Relaxed surfaces of VMn2C2Ti2 (I4/mmm)

Miller indices refer to the conventional cell with roughly a = 3.0 Å, c = 17.5 Å. A slab's termination, or an adsorbate's site, needn't be the most stable one. Unless it was free, the lattice is the bulk crystal's, which may come from another functional.

A (001) slab (4 C, 4 Mn, 4 Ti and 2 V atoms, net moment 0.8 μB), relaxed in r2SCAN with the first 6 atoms held:
14
Lattice="3.0651 0 0 0 3.0651 0 0 0 30.403" pbc="T T F"
Ti 0 0 12.118
C 1.533 1.533 12.056
C 0 0 14.22
Ti 1.533 1.533 14.159
Mn 0 0 16.183
V 1.533 1.533 17.555
Mn 1.533 1.533 7.205
V 0 0 8.732
Mn 1.533 1.533 10.081
Mn 0 0 18.921
C 0 0 20.896
Ti 1.533 1.533 20.952
Ti 0 0 22.988
C 1.533 1.533 23.076

A (110) slab (20 C, 20 Mn, 20 Ti and 10 V atoms), relaxed in r2SCAN:
70
Lattice="4.3347 0 0 0 17.6653 0 0 0 23.3693" pbc="T T F"
V 0 0 7.332
C 2.167 3.383 7.309
C 0 5.449 7.309
V 2.167 8.833 7.332
C 0 12.216 7.309
C 2.167 14.282 7.309
Mn 2.167 1.416 7.39
Ti 0 3.427 7.438
Ti 2.167 5.406 7.438
Mn 0 7.416 7.39
Mn 0 10.249 7.39
Ti 2.167 12.26 7.438
Ti 0 14.238 7.438
Mn 2.167 16.249 7.39
V 2.167 0 9.517
Mn 0 1.357 9.487
C 0 3.335 9.507
Ti 2.167 3.395 9.547
Ti 0 5.438 9.547
C 2.167 5.498 9.507
Mn 2.167 7.475 9.487
V 0 8.833 9.517
Mn 2.167 10.19 9.487
Ti 0 12.228 9.547
C 2.167 12.168 9.507
C 0 14.33 9.507
Ti 2.167 14.27 9.547
Mn 0 16.308 9.487
V 0 0 11.685
Mn 2.167 1.365 11.685
C 2.167 3.337 11.685
Ti 0 3.387 11.685
Ti 2.167 5.446 11.685
C 0 5.496 11.685
Mn 0 7.468 11.685
V 2.167 8.833 11.685
Mn 0 10.198 11.685
C 0 12.169 11.685
Ti 2.167 12.219 11.685
Ti 0 14.279 11.685
C 2.167 14.329 11.685
Mn 2.167 16.3 11.685
Ti 2.167 3.395 13.822
Ti 0 5.438 13.822
Ti 0 12.228 13.822
Ti 2.167 14.27 13.822
V 2.167 0 13.852
Mn 0 1.357 13.883
C 0 3.335 13.862
C 2.167 5.498 13.862
Mn 2.167 7.475 13.883
V 0 8.833 13.852
Mn 2.167 10.19 13.883
C 2.167 12.168 13.862
C 0 14.33 13.862
Mn 0 16.308 13.883
Ti 0 3.427 15.931
Ti 2.167 5.406 15.931
Ti 2.167 12.26 15.931
Ti 0 14.238 15.931
V 0 0 16.038
Mn 2.167 1.416 15.98
Mn 0 7.416 15.98
V 2.167 8.833 16.038
Mn 0 10.249 15.98
Mn 2.167 16.249 15.98
C 2.167 3.383 16.06
C 0 5.449 16.06
C 0 12.216 16.06
C 2.167 14.282 16.06

A (112) slab (20 C, 20 Mn, 20 Ti and 10 V atoms), relaxed in r2SCAN:
70
Lattice="4.3347 0 0 0 18.1894 0 0 0 25.2244" pbc="T T F"
V 0 8.043 7.439
Mn 2.167 9.446 7.723
Mn 2.167 0.268 7.789
C 2.167 2.243 8.091
C 2.167 11.377 8.126
Ti 0 2.299 8.272
Ti 0 11.399 8.265
C 0 4.289 8.613
C 0 13.388 8.61
Ti 2.167 4.2 8.731
Ti 2.167 13.317 8.739
Mn 0 15.318 9.064
Mn 0 6.16 9.161
V 2.167 7.512 9.403
V 2.167 16.652 9.521
Mn 0 8.861 9.722
Mn 0 17.943 9.734
C 0 1.69 10.239
C 0 10.79 10.235
Ti 2.167 1.74 10.301
Ti 2.167 10.85 10.297
Ti 0 3.724 10.793
C 2.167 3.786 10.757
Ti 0 12.839 10.787
C 2.167 12.897 10.762
Mn 2.167 5.708 11.208
Mn 2.167 14.808 11.25
V 0 7.026 11.535
V 0 16.114 11.576
Mn 2.167 8.355 11.851
Mn 2.167 17.444 11.898
C 2.167 10.268 12.349
Ti 0 1.222 12.362
C 2.167 1.175 12.352
Ti 0 10.32 12.361
Ti 2.167 3.224 12.865
C 0 3.271 12.874
Ti 2.167 12.316 12.865
C 0 12.367 12.877
Mn 0 5.191 13.328
Mn 0 14.28 13.375
V 2.167 6.52 13.65
V 2.167 15.609 13.691
Mn 0 7.828 13.975
Mn 0 16.927 14.018
Ti 2.167 0.722 14.434
Ti 2.167 9.796 14.438
C 0 0.66 14.469
C 0 9.739 14.464
Ti 0 2.705 14.925
Ti 0 11.785 14.929
C 2.167 2.756 14.987
C 2.167 11.845 14.991
Mn 2.167 4.691 15.497
Mn 2.167 13.774 15.504
V 0 5.985 15.705
V 0 15.123 15.823
Mn 2.167 16.475 16.065
Mn 2.167 7.317 16.162
Ti 0 0.246 16.495
Ti 0 9.318 16.487
C 2.167 0.157 16.613
C 2.167 9.248 16.615
Ti 2.167 2.148 16.954
Ti 2.167 11.236 16.961
C 0 2.201 17.135
C 0 11.258 17.1
Mn 0 4.178 17.436
Mn 0 13.189 17.503
V 2.167 14.593 17.788
